Relaxed structures from a DFT study of BuOH adsorbed on bare Cu2O(111)

They can include metastable forms and reference structures, such as a clean host or a free molecule. Learned potentials proposed many of the starting structures, and made any amorphous part.

A slab (C4Cu64H10O33), relaxed in r2SCAN+rVV10 with the first 48 atoms held:
111
Lattice="11.9648 0 0 -5.9824 10.3618 0 0 0 30" pbc="T T F"
O 3.5 1.739 5
O 9.482 1.739 5
O 0.509 6.92 5
O 6.491 6.92 5
Cu -1.04 2.603 5.627
Cu 4.942 2.603 5.627
Cu -4.031 7.784 5.627
Cu 1.951 7.784 5.627
Cu 3.378 0.077 5.687
Cu 9.361 0.077 5.687
Cu 2.124 2.662 5.716
Cu 8.107 2.662 5.716
Cu 0.387 5.258 5.687
Cu 6.369 5.258 5.687
Cu -0.867 7.843 5.716
Cu 5.116 7.843 5.716
O 0.505 3.472 6.111
O 6.487 3.472 6.111
O -2.486 8.653 6.111
O 3.496 8.653 6.111
Cu -2.011 4.684 6.224
Cu 3.971 4.684 6.224
Cu -5.002 9.865 6.224
Cu 0.98 9.865 6.224
O -0.15 0.395 7.472
O 5.833 0.395 7.472
O -3.141 5.576 7.472
O 2.841 5.576 7.472
Cu 0.05 3.676 7.914
Cu 6.032 3.676 7.914
Cu -2.941 8.857 7.914
Cu 3.041 8.857 7.914
Cu 1.334 1.229 8.211
Cu 4.325 1.218 8.158
Cu 7.316 1.229 8.211
Cu 10.307 1.218 8.158
Cu -1.658 6.41 8.211
Cu 1.334 6.399 8.158
Cu 4.325 6.41 8.211
Cu 7.316 6.399 8.158
Cu 2.772 3.872 8.253
Cu 8.754 3.872 8.253
Cu -0.219 9.053 8.253
Cu 5.763 9.053 8.253
O 2.842 2.11 8.836
O 8.824 2.11 8.836
O -0.149 7.291 8.836
O 5.833 7.291 8.836
O 5.763 3.732 9.75
O -0.196 3.914 9.741
O -3.292 8.862 9.735
O 2.767 9.091 9.739
Cu 4.296 4.725 10.296
Cu -4.714 9.906 10.303
Cu 1.186 9.873 10.32
Cu 5.703 1.999 10.406
Cu -0.177 2.193 10.432
Cu 1.306 4.802 10.375
Cu 2.828 7.378 10.435
Cu -1.805 9.704 10.445
Cu 4.279 9.963 10.365
Cu 7.256 4.546 10.492
Cu -1.722 4.677 10.47
Cu -3.257 7.154 10.465
Cu 2.743 1.858 10.664
Cu 8.9 2.063 10.668
Cu 5.782 7.003 10.658
Cu -0.069 7.317 10.665
O -0.199 0.453 11.03
O 2.833 5.638 11.024
O 5.629 0.278 11.079
O 8.714 5.446 11.202
Cu 6.006 9.582 12.45
O 2.636 1.529 12.494
O 9.02 1.994 12.511
Cu 3.059 4.422 12.455
O 5.697 6.608 12.477
O 0.051 7.358 12.502
Cu 6.667 0.168 12.662
Cu -1.387 2.971 12.713
Cu 5.584 4.799 12.849
Cu 0.121 5.524 12.755
Cu -1.688 7.915 12.806
Cu 7.3 2.564 12.873
Cu 1.34 2.761 12.926
Cu 7.22 7.559 12.923
Cu 4.388 7.829 12.912
Cu 1.606 8.245 12.925
Cu -3.444 10.082 12.867
Cu 9.067 0.208 12.967
Cu 4.21 2.372 12.959
Cu -2.698 5.331 12.96
O 0.019 3.857 13.491
O -3.278 8.408 13.519
O 5.728 3.132 13.551
O 3.135 8.898 13.632
H -1.27 4.566 14.672
O -2.118 5.054 14.773
H 7.207 5.11 14.822
H 8.83 3.338 15.384
H 6 7.269 15.365
C 8.982 4.368 15.726
H -3.478 7.102 15.664
C 7.678 5.115 15.818
C 7.808 6.548 16.319
C 6.459 7.253 16.36
H 7.004 4.537 16.459
H -2.457 4.358 16.685
H 6.557 8.289 16.687
H 5.761 6.747 17.032
H -3.705 6.543 17.317

A slab (C4Cu64H10O33), relaxed in r2SCAN+rVV10 with the first 48 atoms held:
111
Lattice="11.9648 0 0 -5.9824 10.3618 0 0 0 30" pbc="T T F"
O 3.5 1.739 5
O 9.482 1.739 5
O 0.509 6.92 5
O 6.491 6.92 5
Cu -1.04 2.603 5.627
Cu 4.942 2.603 5.627
Cu -4.031 7.784 5.627
Cu 1.951 7.784 5.627
Cu 3.378 0.077 5.687
Cu 9.361 0.077 5.687
Cu 2.124 2.662 5.716
Cu 8.107 2.662 5.716
Cu 0.387 5.258 5.687
Cu 6.369 5.258 5.687
Cu -0.867 7.843 5.716
Cu 5.116 7.843 5.716
O 0.505 3.472 6.111
O 6.487 3.472 6.111
O -2.486 8.653 6.111
O 3.496 8.653 6.111
Cu -2.011 4.684 6.224
Cu 3.971 4.684 6.224
Cu -5.002 9.865 6.224
Cu 0.98 9.865 6.224
O -0.15 0.395 7.472
O 5.833 0.395 7.472
O -3.141 5.576 7.472
O 2.841 5.576 7.472
Cu 0.05 3.676 7.914
Cu 6.032 3.676 7.914
Cu -2.941 8.857 7.914
Cu 3.041 8.857 7.914
Cu 1.334 1.229 8.211
Cu 4.325 1.218 8.158
Cu 7.316 1.229 8.211
Cu 10.307 1.218 8.158
Cu -1.658 6.41 8.211
Cu 1.334 6.399 8.158
Cu 4.325 6.41 8.211
Cu 7.316 6.399 8.158
Cu 2.772 3.872 8.253
Cu 8.754 3.872 8.253
Cu -0.219 9.053 8.253
Cu 5.763 9.053 8.253
O 2.842 2.11 8.836
O 8.824 2.11 8.836
O -0.149 7.291 8.836
O 5.833 7.291 8.836
O 5.755 3.729 9.749
O -0.186 3.918 9.742
O -3.292 8.862 9.736
O 2.769 9.108 9.737
Cu 4.297 4.729 10.303
Cu -4.715 9.903 10.307
Cu 1.182 9.877 10.319
Cu 5.697 1.997 10.409
Cu -0.17 2.2 10.438
Cu 1.315 4.813 10.375
Cu 2.832 7.396 10.431
Cu 4.283 9.97 10.37
Cu 7.25 4.54 10.491
Cu -1.715 4.678 10.466
Cu -3.256 7.152 10.461
Cu -1.806 9.7 10.455
Cu 2.742 1.856 10.663
Cu 8.914 2.077 10.665
Cu 5.788 7.022 10.662
Cu -0.06 7.323 10.666
O -0.193 0.459 11.034
O 2.842 5.656 11.018
O 5.627 0.277 11.087
O 8.713 5.44 11.189
O 2.638 1.537 12.495
O 9.033 2.031 12.504
Cu 3.037 4.462 12.471
O 5.702 6.658 12.487
O 0.07 7.37 12.502
Cu 6.025 9.617 12.476
Cu 6.689 0.202 12.655
Cu -1.378 3.013 12.732
Cu 7.303 2.611 12.815
Cu 5.589 4.85 12.85
Cu 0.16 5.533 12.761
Cu -1.67 7.945 12.794
Cu 4.204 2.406 12.938
Cu 1.346 2.772 12.938
Cu -2.679 5.399 12.94
Cu 4.393 7.875 12.93
Cu 1.615 8.273 12.929
Cu -3.433 10.091 12.882
Cu 9.082 0.246 12.969
Cu 7.231 7.584 12.954
O 5.728 3.171 13.511
O 0.035 3.873 13.514
O -3.256 8.418 13.542
O 3.135 8.941 13.648
H -1.295 4.646 14.747
O -2.021 5.303 14.729
H 9.435 2.637 15.107
H 7.486 4.191 15.163
H 7.105 1.685 15.398
C -2.824 5.306 15.94
H -3.348 6.262 15.917
C 8.864 2.776 16.035
C 8.184 4.14 16.009
H 8.356 0.661 16.113
C 7.867 1.634 16.183
H -2.125 5.307 16.782
H 9.594 2.744 16.852
H 7.575 4.268 16.912
H 7.349 1.689 17.143

A slab (C4Cu64H10O33), relaxed in r2SCAN+rVV10 with the first 48 atoms held:
111
Lattice="11.9648 0 0 -5.9824 10.3618 0 0 0 30" pbc="T T F"
O 3.5 1.739 5
O 9.482 1.739 5
O 0.509 6.92 5
O 6.491 6.92 5
Cu -1.04 2.603 5.627
Cu 4.942 2.603 5.627
Cu -4.031 7.784 5.627
Cu 1.951 7.784 5.627
Cu 3.378 0.077 5.687
Cu 9.361 0.077 5.687
Cu 2.124 2.662 5.716
Cu 8.107 2.662 5.716
Cu 0.387 5.258 5.687
Cu 6.369 5.258 5.687
Cu -0.867 7.843 5.716
Cu 5.116 7.843 5.716
O 0.505 3.472 6.111
O 6.487 3.472 6.111
O -2.486 8.653 6.111
O 3.496 8.653 6.111
Cu -2.011 4.684 6.224
Cu 3.971 4.684 6.224
Cu -5.002 9.865 6.224
Cu 0.98 9.865 6.224
O -0.15 0.395 7.472
O 5.833 0.395 7.472
O -3.141 5.576 7.472
O 2.841 5.576 7.472
Cu 0.05 3.676 7.914
Cu 6.032 3.676 7.914
Cu -2.941 8.857 7.914
Cu 3.041 8.857 7.914
Cu 1.334 1.229 8.211
Cu 4.325 1.218 8.158
Cu 7.316 1.229 8.211
Cu 10.307 1.218 8.158
Cu -1.658 6.41 8.211
Cu 1.334 6.399 8.158
Cu 4.325 6.41 8.211
Cu 7.316 6.399 8.158
Cu 2.772 3.872 8.253
Cu 8.754 3.872 8.253
Cu -0.219 9.053 8.253
Cu 5.763 9.053 8.253
O 2.842 2.11 8.836
O 8.824 2.11 8.836
O -0.149 7.291 8.836
O 5.833 7.291 8.836
O -0.266 3.902 9.735
O 2.725 8.921 9.743
O -3.287 9.096 9.727
O 5.783 3.688 9.75
Cu 1.326 4.685 10.3
Cu 7.231 4.713 10.3
Cu 4.214 9.897 10.283
Cu -0.294 2.192 10.436
Cu -1.761 4.789 10.37
Cu 2.81 7.191 10.4
Cu -3.276 7.38 10.425
Cu -4.769 9.99 10.392
Cu 5.782 1.976 10.464
Cu 4.313 4.547 10.462
Cu 1.244 9.745 10.483
Cu -1.753 9.852 10.455
Cu 8.759 1.83 10.659
Cu 2.662 2.139 10.659
Cu 5.812 7.059 10.668
Cu -0.349 7.227 10.66
O 11.649 0.456 11.035
O 8.693 5.638 11.021
O 2.852 5.471 11.077
O 5.759 0.264 11.187
O 8.778 1.435 12.48
O 2.478 2.202 12.491
Cu 8.501 4.421 12.454
O 5.849 6.752 12.503
O -0.566 7.161 12.494
Cu 5.391 9.633 12.481
Cu 1.788 5.374 12.642
Cu -2.105 8.157 12.719
Cu 2.419 0.373 12.768
Cu 4.218 2.754 12.798
Cu 7.264 2.403 12.913
Cu 10.087 2.647 12.938
Cu 0.914 3.072 12.921
Cu 5.961 4.941 12.859
Cu 4.258 7.573 12.949
Cu 1.143 7.753 12.879
Cu 7.145 7.987 12.936
Cu 2.865 9.988 12.86
Cu 5.262 0.124 12.956
Cu -0.603 5.378 12.971
O 5.802 3.265 13.51
O 2.728 8.312 13.535
O -3.487 9.07 13.504
O -0.614 3.709 13.647
H -2.159 9.767 14.695
O -1.234 10.092 14.755
H 6.737 1.468 15.119
H 9.081 0.608 15.403
H 1.165 9.358 15.4
H 4.369 1.541 15.714
C 4.943 0.626 15.886
C 6.414 0.924 16.019
C 1.312 10.06 16.225
C 8.768 0.07 16.306
H 3.415 9.545 16.389
H 4.556 0.108 16.768
H 6.536 1.63 16.847
H 1.005 9.536 17.137
H 8.972 0.721 17.159

A slab (C4Cu64H10O33), relaxed in r2SCAN+rVV10 with the first 48 atoms held:
111
Lattice="11.9648 0 0 -5.9824 10.3618 0 0 0 30" pbc="T T F"
O 3.5 1.739 5
O 9.482 1.739 5
O 0.509 6.92 5
O 6.491 6.92 5
Cu -1.04 2.603 5.627
Cu 4.942 2.603 5.627
Cu -4.031 7.784 5.627
Cu 1.951 7.784 5.627
Cu 3.378 0.077 5.687
Cu 9.361 0.077 5.687
Cu 2.124 2.662 5.716
Cu 8.107 2.662 5.716
Cu 0.387 5.258 5.687
Cu 6.369 5.258 5.687
Cu -0.867 7.843 5.716
Cu 5.116 7.843 5.716
O 0.505 3.472 6.111
O 6.487 3.472 6.111
O -2.486 8.653 6.111
O 3.496 8.653 6.111
Cu -2.011 4.684 6.224
Cu 3.971 4.684 6.224
Cu -5.002 9.865 6.224
Cu 0.98 9.865 6.224
O -0.15 0.395 7.472
O 5.833 0.395 7.472
O -3.141 5.576 7.472
O 2.841 5.576 7.472
Cu 0.05 3.676 7.914
Cu 6.032 3.676 7.914
Cu -2.941 8.857 7.914
Cu 3.041 8.857 7.914
Cu 1.334 1.229 8.211
Cu 4.325 1.218 8.158
Cu 7.316 1.229 8.211
Cu 10.307 1.218 8.158
Cu -1.658 6.41 8.211
Cu 1.334 6.399 8.158
Cu 4.325 6.41 8.211
Cu 7.316 6.399 8.158
Cu 2.772 3.872 8.253
Cu 8.754 3.872 8.253
Cu -0.219 9.053 8.253
Cu 5.763 9.053 8.253
O 2.842 2.11 8.836
O 8.824 2.11 8.836
O -0.149 7.291 8.836
O 5.833 7.291 8.836
O 5.734 3.73 9.746
O -0.154 3.932 9.741
O -3.31 8.851 9.739
O 2.777 9.123 9.737
Cu 4.288 4.748 10.305
Cu -4.728 9.894 10.322
Cu 1.184 9.875 10.322
Cu 5.674 1.995 10.398
Cu -0.15 2.22 10.443
Cu 1.33 4.839 10.387
Cu 2.835 7.417 10.447
Cu 4.285 9.993 10.374
Cu 7.234 4.543 10.471
Cu -1.687 4.681 10.453
Cu -3.261 7.138 10.457
Cu -1.821 9.688 10.453
Cu 2.761 1.841 10.662
Cu 8.937 2.131 10.671
Cu 5.766 7.037 10.656
Cu -0.063 7.342 10.665
O -0.19 0.48 11.037
O 2.848 5.683 11.046
O 5.617 0.271 11.067
O 8.723 5.409 11.151
O 2.679 1.517 12.496
O 9.062 2.158 12.518
Cu 3.069 4.457 12.468
O 5.653 6.722 12.48
O 0.047 7.442 12.501
Cu 6.009 9.71 12.53
Cu 6.693 0.334 12.623
Cu -1.691 8.031 12.745
Cu -1.377 3.15 12.818
Cu 5.587 4.899 12.809
Cu 0.086 5.611 12.797
Cu 4.24 2.405 12.932
Cu 7.334 2.697 12.865
Cu 1.385 2.775 12.874
Cu -2.826 5.522 12.944
Cu 7.188 7.646 12.932
Cu 4.36 7.963 12.906
Cu 1.591 8.369 12.897
Cu -3.437 10.092 12.938
Cu 9.081 0.368 12.974
O 0.13 3.926 13.446
O 5.734 3.228 13.507
O -3.272 8.411 13.602
O 3.109 9.047 13.613
O -2.607 6.019 14.777
H -2.926 6.947 14.805
H 7.145 4.461 15.124
H 4.835 5.487 15.251
H 6.868 6.967 15.262
H -2.46 4.321 15.868
C -3.011 5.259 15.947
C 7.461 5.031 16.007
C 5.143 6.047 16.141
C 6.642 6.312 16.116
H 4.573 6.978 16.165
H -2.648 5.806 16.821
H 7.259 4.386 16.87
H 4.862 5.451 17.012
H 6.943 6.869 17.011

A slab (C4Cu64H10O33), relaxed in r2SCAN+rVV10 with the first 48 atoms held:
111
Lattice="11.9648 0 0 -5.9824 10.3618 0 0 0 30" pbc="T T F"
O 3.5 1.739 5
O 9.482 1.739 5
O 0.509 6.92 5
O 6.491 6.92 5
Cu -1.04 2.603 5.627
Cu 4.942 2.603 5.627
Cu -4.031 7.784 5.627
Cu 1.951 7.784 5.627
Cu 3.378 0.077 5.687
Cu 9.361 0.077 5.687
Cu 2.124 2.662 5.716
Cu 8.107 2.662 5.716
Cu 0.387 5.258 5.687
Cu 6.369 5.258 5.687
Cu -0.867 7.843 5.716
Cu 5.116 7.843 5.716
O 0.505 3.472 6.111
O 6.487 3.472 6.111
O -2.486 8.653 6.111
O 3.496 8.653 6.111
Cu -2.011 4.684 6.224
Cu 3.971 4.684 6.224
Cu -5.002 9.865 6.224
Cu 0.98 9.865 6.224
O -0.15 0.395 7.472
O 5.833 0.395 7.472
O -3.141 5.576 7.472
O 2.841 5.576 7.472
Cu 0.05 3.676 7.914
Cu 6.032 3.676 7.914
Cu -2.941 8.857 7.914
Cu 3.041 8.857 7.914
Cu 1.334 1.229 8.211
Cu 4.325 1.218 8.158
Cu 7.316 1.229 8.211
Cu 10.307 1.218 8.158
Cu -1.658 6.41 8.211
Cu 1.334 6.399 8.158
Cu 4.325 6.41 8.211
Cu 7.316 6.399 8.158
Cu 2.772 3.872 8.253
Cu 8.754 3.872 8.253
Cu -0.219 9.053 8.253
Cu 5.763 9.053 8.253
O 2.842 2.11 8.836
O 8.824 2.11 8.836
O -0.149 7.291 8.836
O 5.833 7.291 8.836
O -0.199 3.915 9.741
O -3.291 8.857 9.735
O 2.767 9.091 9.739
O 5.769 3.733 9.751
Cu 4.3 4.725 10.293
Cu -4.712 9.904 10.302
Cu 1.185 9.873 10.319
Cu 5.705 1.999 10.404
Cu -0.176 2.194 10.43
Cu 1.306 4.802 10.373
Cu 2.828 7.377 10.434
Cu -1.805 9.702 10.445
Cu 4.279 9.962 10.365
Cu 7.261 4.546 10.497
Cu -1.722 4.679 10.475
Cu -3.255 7.151 10.469
Cu 2.745 1.857 10.664
Cu 8.905 2.066 10.668
Cu 5.781 7.007 10.659
Cu -0.071 7.32 10.665
O -0.197 0.453 11.027
O 2.835 5.635 11.02
O 5.628 0.278 11.077
O 8.715 5.446 11.214
Cu 6.005 9.579 12.445
O 2.642 1.526 12.494
O 9.029 1.996 12.511
Cu 3.068 4.42 12.45
O 5.691 6.611 12.478
O 0.049 7.364 12.502
Cu 6.671 0.176 12.659
Cu -1.379 2.974 12.716
Cu 0.126 5.529 12.749
Cu 5.588 4.801 12.848
Cu -1.692 7.916 12.804
Cu 7.309 2.567 12.869
Cu 1.348 2.761 12.924
Cu 7.214 7.557 12.931
Cu 4.384 7.832 12.915
Cu 1.604 8.251 12.926
Cu -3.444 10.079 12.865
Cu 9.07 0.211 12.968
Cu 4.215 2.369 12.955
Cu -2.694 5.329 12.972
O 5.733 3.132 13.543
O 0.03 3.861 13.486
O -3.282 8.406 13.521
O 3.133 8.902 13.636
H -1.242 4.574 14.662
H 7.226 5.005 14.846
O -2.095 5.053 14.779
H 8.922 3.312 15.421
H 5.927 7.128 15.379
C 9.037 4.351 15.746
H -3.542 7.069 15.651
C 7.705 5.047 15.837
C 7.776 6.49 16.318
C 6.397 7.134 16.369
H 7.06 4.452 16.493
H -2.395 4.376 16.701
H 6.452 8.174 16.695
H 5.73 6.598 17.049
H -3.726 6.518 17.311

A slab (C4Cu64H10O33), relaxed in r2SCAN+rVV10 with the first 48 atoms held:
111
Lattice="11.9648 0 0 -5.9824 10.3618 0 0 0 30" pbc="T T F"
O 3.5 1.739 5
O 9.482 1.739 5
O 0.509 6.92 5
O 6.491 6.92 5
Cu -1.04 2.603 5.627
Cu 4.942 2.603 5.627
Cu -4.031 7.784 5.627
Cu 1.951 7.784 5.627
Cu 3.378 0.077 5.687
Cu 9.361 0.077 5.687
Cu 2.124 2.662 5.716
Cu 8.107 2.662 5.716
Cu 0.387 5.258 5.687
Cu 6.369 5.258 5.687
Cu -0.867 7.843 5.716
Cu 5.116 7.843 5.716
O 0.505 3.472 6.111
O 6.487 3.472 6.111
O -2.486 8.653 6.111
O 3.496 8.653 6.111
Cu -2.011 4.684 6.224
Cu 3.971 4.684 6.224
Cu -5.002 9.865 6.224
Cu 0.98 9.865 6.224
O -0.15 0.395 7.472
O 5.833 0.395 7.472
O -3.141 5.576 7.472
O 2.841 5.576 7.472
Cu 0.05 3.676 7.914
Cu 6.032 3.676 7.914
Cu -2.941 8.857 7.914
Cu 3.041 8.857 7.914
Cu 1.334 1.229 8.211
Cu 4.325 1.218 8.158
Cu 7.316 1.229 8.211
Cu 10.307 1.218 8.158
Cu -1.658 6.41 8.211
Cu 1.334 6.399 8.158
Cu 4.325 6.41 8.211
Cu 7.316 6.399 8.158
Cu 2.772 3.872 8.253
Cu 8.754 3.872 8.253
Cu -0.219 9.053 8.253
Cu 5.763 9.053 8.253
O 2.842 2.11 8.836
O 8.824 2.11 8.836
O -0.149 7.291 8.836
O 5.833 7.291 8.836
O 5.667 3.771 9.735
O -0.156 3.911 9.748
O -3.262 8.885 9.739
O 2.843 9.185 9.739
Cu -1.749 4.671 10.313
Cu 4.238 4.801 10.322
Cu 1.244 9.909 10.332
Cu 5.67 2.038 10.389
Cu 7.174 4.581 10.439
Cu 1.321 4.837 10.387
Cu -3.301 7.156 10.403
Cu -1.783 9.756 10.433
Cu -4.67 9.853 10.443
Cu 4.362 9.996 10.437
Cu -0.104 2.206 10.465
Cu 2.876 7.485 10.464
Cu 2.832 1.942 10.665
Cu 8.968 2.247 10.664
Cu 5.779 7.148 10.662
Cu 0.025 7.425 10.67
O 5.675 0.307 11.045
O -0.104 0.474 11.117
O 8.679 5.428 11.067
O 2.791 5.748 11.055
O 2.837 1.772 12.508
O 9.143 2.486 12.495
Cu -2.114 5.8 12.505
O 5.724 6.992 12.498
O 0.254 7.615 12.51
Cu 6.745 0.657 12.558
Cu 3.201 4.729 12.594
Cu 7.34 7.848 12.794
Cu 4.378 8.228 12.771
Cu -3.207 10.304 12.765
Cu -0.056 0.203 12.934
Cu 1.495 2.988 12.875
Cu 7.411 2.981 12.894
Cu -1.266 3.411 12.878
Cu 5.67 5.183 12.869
Cu -1.489 8.106 12.871
Cu 9.117 0.704 12.963
Cu 4.39 2.667 12.954
Cu 0.248 5.818 12.954
Cu 1.714 8.656 12.955
O -3.12 8.618 13.427
O 0.26 4.118 13.549
O 5.839 3.526 13.581
O 3.239 9.383 13.628
O 11.503 0.031 14.789
H 4.689 9.872 14.787
H 2.128 0.633 14.994
H 2.81 3.039 15.448
H 0.387 2.364 15.53
H -5.119 8.972 15.545
C -5.516 9.954 15.821
C 1.569 0.612 15.941
C 1.093 2.016 16.29
C 2.249 3.003 16.388
H 1.891 4.013 16.593
H 2.276 0.246 16.694
H 5.875 9.875 16.749
H 0.541 1.989 17.236
H 2.951 2.72 17.176

A slab (C4Cu64H10O33), relaxed in r2SCAN+rVV10 with the first 48 atoms held:
111
Lattice="11.9648 0 0 -5.9824 10.3618 0 0 0 30" pbc="T T F"
O 3.5 1.739 5
O 9.482 1.739 5
O 0.509 6.92 5
O 6.491 6.92 5
Cu -1.04 2.603 5.627
Cu 4.942 2.603 5.627
Cu -4.031 7.784 5.627
Cu 1.951 7.784 5.627
Cu 3.378 0.077 5.687
Cu 9.361 0.077 5.687
Cu 2.124 2.662 5.716
Cu 8.107 2.662 5.716
Cu 0.387 5.258 5.687
Cu 6.369 5.258 5.687
Cu -0.867 7.843 5.716
Cu 5.116 7.843 5.716
O 0.505 3.472 6.111
O 6.487 3.472 6.111
O -2.486 8.653 6.111
O 3.496 8.653 6.111
Cu -2.011 4.684 6.224
Cu 3.971 4.684 6.224
Cu -5.002 9.865 6.224
Cu 0.98 9.865 6.224
O -0.15 0.395 7.472
O 5.833 0.395 7.472
O -3.141 5.576 7.472
O 2.841 5.576 7.472
Cu 0.05 3.676 7.914
Cu 6.032 3.676 7.914
Cu -2.941 8.857 7.914
Cu 3.041 8.857 7.914
Cu 1.334 1.229 8.211
Cu 4.325 1.218 8.158
Cu 7.316 1.229 8.211
Cu 10.307 1.218 8.158
Cu -1.658 6.41 8.211
Cu 1.334 6.399 8.158
Cu 4.325 6.41 8.211
Cu 7.316 6.399 8.158
Cu 2.772 3.872 8.253
Cu 8.754 3.872 8.253
Cu -0.219 9.053 8.253
Cu 5.763 9.053 8.253
O 2.842 2.11 8.836
O 8.824 2.11 8.836
O -0.149 7.291 8.836
O 5.833 7.291 8.836
O 5.708 3.708 9.737
O -0.145 4.01 9.739
O -3.302 8.95 9.736
O 2.835 9.079 9.75
Cu -1.745 4.73 10.335
Cu 1.245 9.848 10.311
Cu -4.734 9.98 10.319
Cu 5.671 1.978 10.401
Cu 7.191 4.576 10.43
Cu 4.299 4.672 10.447
Cu 1.373 4.818 10.445
Cu -3.301 7.218 10.391
Cu -1.796 9.763 10.439
Cu 4.311 10.011 10.385
Cu -0.116 2.307 10.459
Cu 2.889 7.378 10.479
Cu 2.785 1.968 10.662
Cu 9.005 2.235 10.67
Cu 5.822 7.122 10.664
Cu -0.005 7.428 10.663
O -0.201 0.567 11.043
O 8.667 5.486 11.047
O 5.692 0.248 11.064
O 2.887 5.65 11.14
Cu 6.865 0.612 12.504
O 2.722 1.815 12.497
O 9.237 2.414 12.51
O 5.828 6.958 12.505
O 0.163 7.669 12.494
Cu -2.238 5.836 12.566
Cu 6.187 9.925 12.592
Cu 4.341 2.671 12.781
Cu 1.369 3.044 12.77
Cu 5.769 5.128 12.76
Cu 2.674 0.008 12.871
Cu 7.495 2.917 12.854
Cu -1.569 8.162 12.892
Cu 4.489 8.179 12.874
Cu 1.722 8.585 12.884
Cu 9.224 0.62 12.967
Cu -1.283 3.472 12.96
Cu 2.945 5.322 12.952
Cu 0.139 5.887 12.96
Cu 7.375 7.859 12.957
O 5.861 3.433 13.388
O 0.238 4.207 13.632
O -3.137 8.713 13.583
O 3.243 9.284 13.571
H 1.645 4.713 14.774
O 2.581 5.014 14.808
H 4.512 6.819 14.907
H 6.886 6.014 15.187
H 4.995 4.422 15.554
H 2.145 6.9 15.585
C 2.766 6.033 15.832
C 4.225 6.405 15.886
C 5.156 5.254 16.245
C 6.62 5.669 16.193
H 7.279 4.835 16.435
H 4.334 7.23 16.598
H 2.428 5.598 16.777
H 6.833 6.487 16.885
H 4.905 4.887 17.247

A slab (C4Cu64H10O33), relaxed in r2SCAN+rVV10 with the first 48 atoms held:
111
Lattice="11.9648 0 0 -5.9824 10.3618 0 0 0 30" pbc="T T F"
O 3.5 1.739 5
O 9.482 1.739 5
O 0.509 6.92 5
O 6.491 6.92 5
Cu -1.04 2.603 5.627
Cu 4.942 2.603 5.627
Cu -4.031 7.784 5.627
Cu 1.951 7.784 5.627
Cu 3.378 0.077 5.687
Cu 9.361 0.077 5.687
Cu 2.124 2.662 5.716
Cu 8.107 2.662 5.716
Cu 0.387 5.258 5.687
Cu 6.369 5.258 5.687
Cu -0.867 7.843 5.716
Cu 5.116 7.843 5.716
O 0.505 3.472 6.111
O 6.487 3.472 6.111
O -2.486 8.653 6.111
O 3.496 8.653 6.111
Cu -2.011 4.684 6.224
Cu 3.971 4.684 6.224
Cu -5.002 9.865 6.224
Cu 0.98 9.865 6.224
O -0.15 0.395 7.472
O 5.833 0.395 7.472
O -3.141 5.576 7.472
O 2.841 5.576 7.472
Cu 0.05 3.676 7.914
Cu 6.032 3.676 7.914
Cu -2.941 8.857 7.914
Cu 3.041 8.857 7.914
Cu 1.334 1.229 8.211
Cu 4.325 1.218 8.158
Cu 7.316 1.229 8.211
Cu 10.307 1.218 8.158
Cu -1.658 6.41 8.211
Cu 1.334 6.399 8.158
Cu 4.325 6.41 8.211
Cu 7.316 6.399 8.158
Cu 2.772 3.872 8.253
Cu 8.754 3.872 8.253
Cu -0.219 9.053 8.253
Cu 5.763 9.053 8.253
O 2.842 2.11 8.836
O 8.824 2.11 8.836
O -0.149 7.291 8.836
O 5.833 7.291 8.836
O 5.757 3.732 9.749
O -0.192 3.921 9.742
O -3.289 8.865 9.736
O 2.769 9.088 9.74
Cu 4.291 4.726 10.299
Cu -4.71 9.906 10.309
Cu 1.187 9.871 10.319
Cu 5.7 1.999 10.407
Cu -0.171 2.201 10.432
Cu 1.31 4.804 10.385
Cu 2.828 7.377 10.438
Cu -1.802 9.708 10.448
Cu 4.281 9.964 10.361
Cu 7.253 4.546 10.484
Cu -1.718 4.681 10.471
Cu -3.255 7.156 10.462
Cu 2.749 1.871 10.665
Cu 8.914 2.058 10.667
Cu 5.782 7.003 10.658
Cu -0.075 7.322 10.665
O -0.195 0.458 11.024
O 2.834 5.64 11.037
O 5.633 0.278 11.083
O 8.711 5.445 11.194
O 2.649 1.564 12.498
O 9.052 1.982 12.506
Cu 3.1 4.449 12.482
O 5.7 6.611 12.478
O 0.036 7.376 12.502
Cu 5.982 9.596 12.453
Cu 6.691 0.189 12.656
Cu -1.367 2.971 12.723
Cu 0.098 5.546 12.768
Cu -1.705 7.93 12.794
Cu 7.342 2.569 12.884
Cu 1.352 2.796 12.929
Cu 5.626 4.804 12.866
Cu 7.214 7.577 12.917
Cu 4.391 7.825 12.929
Cu 1.599 8.251 12.925
Cu -3.446 10.115 12.857
Cu 9.089 0.197 12.972
Cu 4.235 2.388 12.956
Cu -2.745 5.306 12.96
O 5.762 3.131 13.548
O 0.022 3.88 13.501
O -3.288 8.44 13.51
O 3.131 8.888 13.642
H -1.299 4.579 14.692
O -2.222 4.91 14.757
H 7.783 6.682 15.134
H 7.335 4.21 15.389
H 5.426 5.849 15.396
H -1.814 6.708 15.729
C -2.404 5.801 15.893
C 8.095 6.122 16.027
C 7.195 4.909 16.22
C 5.726 5.301 16.296
H 5.084 4.423 16.371
H -2.027 5.27 16.772
H 7.984 6.82 16.864
H 7.49 4.371 17.128
H 5.529 5.95 17.153
